Relaxed structures from a DFT study of Br2 adsorbed on bare anatase TiO2(101)

They can include metastable forms and reference structures, such as a clean host or a free molecule. Learned potentials proposed many of the starting structures, and made any amorphous part.

A slab (Br2O96Ti48), relaxed in r2SCAN+rVV10 with the first 36 atoms held:
146
Lattice="11.3252 0 0 0 10.2475 0 0 0 30" pbc="T T F"
O 3.773 1.525 5
O 7.548 1.525 5
O 11.323 1.525 5
O 1.885 6.649 5
O 5.661 6.649 5
O 9.436 6.649 5
O 1.886 3.627 5.66
O 5.661 3.627 5.66
O 9.436 3.627 5.66
O 3.773 8.751 5.66
O 7.548 8.751 5.66
O 11.323 8.751 5.66
Ti 3.774 3.12 5.878
Ti 7.549 3.12 5.878
Ti 11.324 3.12 5.878
Ti 1.886 8.243 5.878
Ti 5.661 8.243 5.878
Ti 9.436 8.243 5.878
Ti 3.773 0.345 6.408
Ti 7.548 0.345 6.408
Ti 11.323 0.345 6.408
O 3.773 5.083 6.402
O 7.548 5.083 6.402
O 11.323 5.083 6.402
Ti 1.885 5.469 6.408
Ti 5.66 5.469 6.408
Ti 9.435 5.469 6.408
O 1.886 10.207 6.402
O 5.661 10.207 6.402
O 9.436 10.207 6.402
O 3.773 2.171 7.378
O 7.549 2.171 7.378
O 11.324 2.171 7.378
O 1.886 7.295 7.378
O 5.661 7.295 7.378
O 9.436 7.295 7.378
O 5.661 5.041 8.45
O 9.436 5.041 8.45
O 1.885 5.041 8.45
O 3.773 10.161 8.454
O 7.548 10.163 8.452
O 11.324 10.163 8.452
Ti 3.773 1.664 9.321
Ti 7.549 1.668 9.322
Ti 11.323 1.668 9.322
Ti 1.886 6.794 9.32
Ti 5.66 6.794 9.321
Ti 9.436 6.794 9.321
O 1.886 2.067 9.371
O 5.661 2.067 9.371
O 9.436 2.068 9.37
O 3.773 7.193 9.371
O 7.548 7.193 9.37
O 11.324 7.194 9.37
O 3.773 3.564 9.938
O 7.548 3.564 9.94
O 11.324 3.564 9.94
O 1.886 8.688 9.948
O 5.661 8.688 9.947
O 9.436 8.688 9.946
Ti 1.887 3.948 9.987
Ti 5.66 3.949 9.988
Ti 9.436 3.95 9.988
Ti 3.773 9.073 10
Ti 7.548 9.075 9.992
Ti 11.323 9.075 9.992
O 3.773 0.606 10.847
O 7.55 0.608 10.845
O 11.323 0.608 10.845
O 1.887 5.732 10.844
O 5.659 5.733 10.844
O 9.436 5.732 10.843
O 1.887 3.526 11.954
O 5.659 3.527 11.953
O 9.437 3.527 11.957
O 3.774 8.645 11.972
O 7.545 8.649 11.963
O 0 8.65 11.963
Ti 3.774 0.176 12.817
Ti 7.55 0.184 12.815
Ti 11.323 0.185 12.815
Ti 1.886 5.313 12.806
Ti 5.66 5.312 12.807
Ti 9.436 5.311 12.81
O 1.887 0.569 12.861
O 5.661 0.569 12.859
O 9.437 0.57 12.862
O 3.773 5.696 12.868
O 7.548 5.7 12.857
O 11.324 5.698 12.859
O 3.773 2.066 13.432
O 7.549 2.066 13.431
O 11.324 2.066 13.432
O 1.886 7.188 13.444
O 9.436 7.191 13.434
Ti 1.888 2.464 13.475
Ti 5.66 2.463 13.473
Ti 9.436 2.468 13.48
O 5.66 7.186 13.453
Ti 3.773 7.587 13.513
Ti 7.549 7.591 13.488
Ti 11.323 7.591 13.487
O 1.879 4.217 14.343
O 5.668 4.217 14.341
O 9.435 4.221 14.347
O 0.001 9.347 14.355
O 3.775 9.347 14.361
O 7.549 9.347 14.355
O 1.883 1.968 15.428
O 5.661 1.969 15.42
O 9.437 1.97 15.43
O 7.566 7.099 15.434
O 11.316 7.098 15.432
O 3.761 7.097 15.46
Ti 1.888 3.809 16.366
Ti 5.66 3.809 16.368
Ti 9.436 3.799 16.392
O 3.771 4.201 16.356
O 7.552 4.192 16.38
O 11.321 4.191 16.376
Ti 0.004 8.928 16.4
Ti 3.777 8.919 16.406
Ti 7.549 8.927 16.399
O 1.889 9.321 16.401
O 5.663 9.316 16.395
O 9.44 9.317 16.398
Ti 1.892 1.033 16.934
Ti 5.661 1.032 16.926
Ti 9.438 1.025 16.931
Ti 7.551 6.147 16.931
Ti 11.316 6.146 16.929
Ti 3.772 6.142 16.982
O 1.873 5.639 17.149
O 5.669 5.651 17.116
O 0.003 0.525 17.16
O 3.777 0.527 17.157
O 7.55 0.523 17.156
O 9.437 5.637 17.166
O 1.905 2.646 17.8
O 5.661 2.638 17.789
O 9.438 2.626 17.804
O 0.002 7.747 17.806
O 7.547 7.748 17.809
O 3.783 7.763 17.825
Br 3.719 4.849 19.686
Br 5.598 5.838 20.544

A slab (Br2O96Ti48), relaxed in r2SCAN+rVV10 with the first 36 atoms held:
146
Lattice="11.3252 0 0 0 10.2475 0 0 0 30" pbc="T T F"
O 3.773 1.525 5
O 7.548 1.525 5
O 11.323 1.525 5
O 1.885 6.649 5
O 5.661 6.649 5
O 9.436 6.649 5
O 1.886 3.627 5.66
O 5.661 3.627 5.66
O 9.436 3.627 5.66
O 3.773 8.751 5.66
O 7.548 8.751 5.66
O 11.323 8.751 5.66
Ti 3.774 3.12 5.878
Ti 7.549 3.12 5.878
Ti 11.324 3.12 5.878
Ti 1.886 8.243 5.878
Ti 5.661 8.243 5.878
Ti 9.436 8.243 5.878
Ti 3.773 0.345 6.408
Ti 7.548 0.345 6.408
Ti 11.323 0.345 6.408
O 3.773 5.083 6.402
O 7.548 5.083 6.402
O 11.323 5.083 6.402
Ti 1.885 5.469 6.408
Ti 5.66 5.469 6.408
Ti 9.435 5.469 6.408
O 1.886 10.207 6.402
O 5.661 10.207 6.402
O 9.436 10.207 6.402
O 3.773 2.171 7.378
O 7.549 2.171 7.378
O 11.324 2.171 7.378
O 1.886 7.295 7.378
O 5.661 7.295 7.378
O 9.436 7.295 7.378
O 7.549 10.164 8.45
O 1.886 5.037 8.455
O 5.661 5.039 8.452
O 9.437 5.039 8.452
O 3.774 10.165 8.45
O 11.324 10.165 8.45
Ti 0 1.669 9.321
Ti 3.774 1.671 9.32
Ti 7.549 1.67 9.321
Ti 1.886 6.787 9.322
Ti 5.662 6.791 9.322
Ti 9.437 6.791 9.322
O 1.887 2.07 9.371
O 5.661 2.07 9.37
O 9.437 2.07 9.371
O 0 7.191 9.371
O 3.774 7.191 9.37
O 7.549 7.192 9.37
O 0 3.564 9.948
O 3.774 3.564 9.948
O 7.549 3.564 9.946
O 1.887 8.688 9.938
O 5.662 8.688 9.94
O 9.437 8.688 9.94
Ti 1.886 3.949 10.002
Ti 5.662 3.951 9.992
Ti 9.437 3.951 9.993
Ti 0 9.072 9.988
Ti 3.773 9.072 9.986
Ti 7.55 9.074 9.988
O 0.002 0.609 10.844
O 3.773 0.608 10.844
O 7.549 0.608 10.842
O 1.887 5.729 10.848
O 5.663 5.731 10.845
O 9.436 5.731 10.845
O 1.887 3.52 11.974
O 5.66 3.526 11.963
O 9.441 3.526 11.964
O 0.003 8.65 11.953
O 3.773 8.649 11.953
O 7.55 8.651 11.956
Ti 0.001 0.188 12.809
Ti 3.775 0.19 12.804
Ti 7.551 0.187 12.81
Ti 1.887 5.299 12.819
Ti 5.664 5.308 12.817
Ti 9.437 5.307 12.816
O 1.888 0.573 12.869
O 5.663 0.575 12.858
O 9.439 0.576 12.858
O 0.001 5.692 12.86
O 3.775 5.692 12.86
O 7.55 5.693 12.862
O 3.776 2.063 13.449
O 7.551 2.067 13.434
O 1.888 7.189 13.434
O 5.663 7.19 13.43
O 9.438 7.19 13.431
O 0.001 2.062 13.452
Ti 1.888 2.463 13.515
Ti 5.664 2.467 13.487
Ti 9.438 2.467 13.489
Ti 0.001 7.588 13.475
Ti 3.773 7.586 13.472
Ti 7.551 7.592 13.481
O 3.784 9.339 14.341
O 7.552 9.345 14.346
O 11.319 9.341 14.341
O 1.887 4.223 14.363
O 5.661 4.224 14.356
O 9.438 4.223 14.356
O 5.677 1.977 15.432
O 9.425 1.976 15.436
O 0.001 7.093 15.422
O 3.78 7.091 15.427
O 7.55 7.093 15.429
O 1.893 1.973 15.463
Ti 1.887 3.794 16.41
Ti 5.659 3.805 16.401
Ti 9.44 3.802 16.401
O 0 4.191 16.399
O 3.774 4.199 16.402
O 7.548 4.193 16.4
Ti 0.002 8.931 16.373
Ti 3.775 8.936 16.359
Ti 7.553 8.922 16.392
O 1.891 9.326 16.352
O 5.669 9.314 16.376
O 9.436 9.316 16.376
Ti 5.674 1.023 16.928
Ti 9.437 1.023 16.934
Ti 7.55 6.148 16.931
Ti 0.003 6.154 16.927
Ti 3.77 6.16 16.935
Ti 1.89 1.017 16.985
O 3.792 0.519 17.133
O 11.319 0.523 17.13
O 7.553 0.514 17.167
O 9.438 5.646 17.156
O 1.886 5.652 17.16
O 5.659 5.651 17.162
O 1.885 2.637 17.829
O 5.659 2.623 17.806
O 9.442 2.624 17.811
O 0.002 7.761 17.791
O 3.753 7.775 17.799
O 7.552 7.75 17.804
Br 2.024 9.903 19.661
Br 0.255 0.72 20.656

A slab (Br2O96Ti48), relaxed in r2SCAN+rVV10 with the first 36 atoms held:
146
Lattice="11.3252 0 0 0 10.2475 0 0 0 30" pbc="T T F"
O 3.773 1.525 5
O 7.548 1.525 5
O 11.323 1.525 5
O 1.885 6.649 5
O 5.661 6.649 5
O 9.436 6.649 5
O 1.886 3.627 5.66
O 5.661 3.627 5.66
O 9.436 3.627 5.66
O 3.773 8.751 5.66
O 7.548 8.751 5.66
O 11.323 8.751 5.66
Ti 3.774 3.12 5.878
Ti 7.549 3.12 5.878
Ti 11.324 3.12 5.878
Ti 1.886 8.243 5.878
Ti 5.661 8.243 5.878
Ti 9.436 8.243 5.878
Ti 3.773 0.345 6.408
Ti 7.548 0.345 6.408
Ti 11.323 0.345 6.408
O 3.773 5.083 6.402
O 7.548 5.083 6.402
O 11.323 5.083 6.402
Ti 1.885 5.469 6.408
Ti 5.66 5.469 6.408
Ti 9.435 5.469 6.408
O 1.886 10.207 6.402
O 5.661 10.207 6.402
O 9.436 10.207 6.402
O 3.773 2.171 7.378
O 7.549 2.171 7.378
O 11.324 2.171 7.378
O 1.886 7.295 7.378
O 5.661 7.295 7.378
O 9.436 7.295 7.378
O 1.886 5.041 8.45
O 5.66 5.041 8.45
O 9.436 5.041 8.45
O 3.774 10.163 8.452
O 7.548 10.161 8.455
O 11.323 10.163 8.452
Ti 3.773 1.668 9.322
Ti 7.549 1.663 9.321
Ti 11.324 1.668 9.322
Ti 1.886 6.794 9.321
Ti 5.661 6.794 9.321
Ti 9.436 6.794 9.321
O 1.886 2.068 9.37
O 5.661 2.067 9.37
O 9.436 2.067 9.371
O 3.774 7.194 9.371
O 7.548 7.193 9.371
O 11.323 7.194 9.37
O 3.774 3.564 9.94
O 7.548 3.564 9.938
O 11.323 3.564 9.94
O 1.886 8.688 9.947
O 5.661 8.688 9.948
O 9.436 8.688 9.947
Ti 5.662 3.948 9.987
Ti 9.435 3.949 9.988
Ti 1.886 3.95 9.988
Ti 3.773 9.075 9.993
Ti 7.548 9.073 10
Ti 11.323 9.075 9.992
O 0 0.608 10.845
O 3.773 0.608 10.845
O 7.548 0.606 10.847
O 1.886 5.732 10.843
O 5.663 5.732 10.844
O 9.434 5.733 10.844
O 1.886 3.527 11.957
O 5.662 3.526 11.954
O 9.434 3.527 11.953
O 7.549 8.645 11.973
O 11.321 8.649 11.964
O 3.775 8.651 11.963
Ti 0 0.184 12.815
Ti 3.773 0.185 12.816
Ti 7.549 0.176 12.817
Ti 1.885 5.311 12.81
Ti 5.661 5.313 12.806
Ti 9.435 5.313 12.808
O 1.886 0.57 12.862
O 5.662 0.569 12.861
O 9.436 0.569 12.859
O 3.773 5.699 12.858
O 7.548 5.696 12.868
O 11.323 5.7 12.857
O -0.001 2.066 13.431
O 3.773 2.066 13.432
O 7.548 2.066 13.433
O 1.886 7.191 13.435
O 5.661 7.188 13.445
Ti 1.886 2.468 13.481
Ti 5.663 2.464 13.475
Ti 9.435 2.464 13.474
O 9.435 7.186 13.453
Ti 3.773 7.591 13.487
Ti 7.548 7.587 13.513
Ti 11.324 7.591 13.489
O 1.885 4.222 14.347
O 5.654 4.218 14.343
O 9.444 4.218 14.341
O -0.001 9.347 14.356
O 3.776 9.347 14.356
O 7.55 9.347 14.361
O 1.886 1.97 15.43
O 5.658 1.969 15.428
O 9.436 1.969 15.421
O 0.016 7.099 15.435
O 3.766 7.099 15.433
O 7.536 7.097 15.46
Ti 1.885 3.799 16.392
Ti 5.662 3.809 16.366
Ti 9.435 3.809 16.369
O 0.002 4.192 16.381
O 3.77 4.191 16.378
O 7.546 4.201 16.357
Ti -0.001 8.928 16.4
Ti 3.779 8.928 16.401
Ti 7.551 8.919 16.406
O 1.889 9.317 16.399
O 5.663 9.322 16.401
O 9.438 9.317 16.396
Ti 1.888 1.025 16.931
Ti 5.667 1.034 16.934
Ti 9.435 1.032 16.927
Ti 0.001 6.148 16.932
Ti 3.766 6.147 16.93
Ti 7.546 6.142 16.983
O 5.648 5.639 17.149
O 9.443 5.651 17.117
O -0.001 0.523 17.156
O 3.778 0.526 17.161
O 7.551 0.528 17.158
O 1.886 5.638 17.166
O 1.887 2.627 17.805
O 5.68 2.646 17.8
O 9.435 2.638 17.79
O 3.777 7.748 17.807
O 11.322 7.749 17.809
O 7.557 7.764 17.826
Br 7.491 4.857 19.686
Br 9.369 5.848 20.545
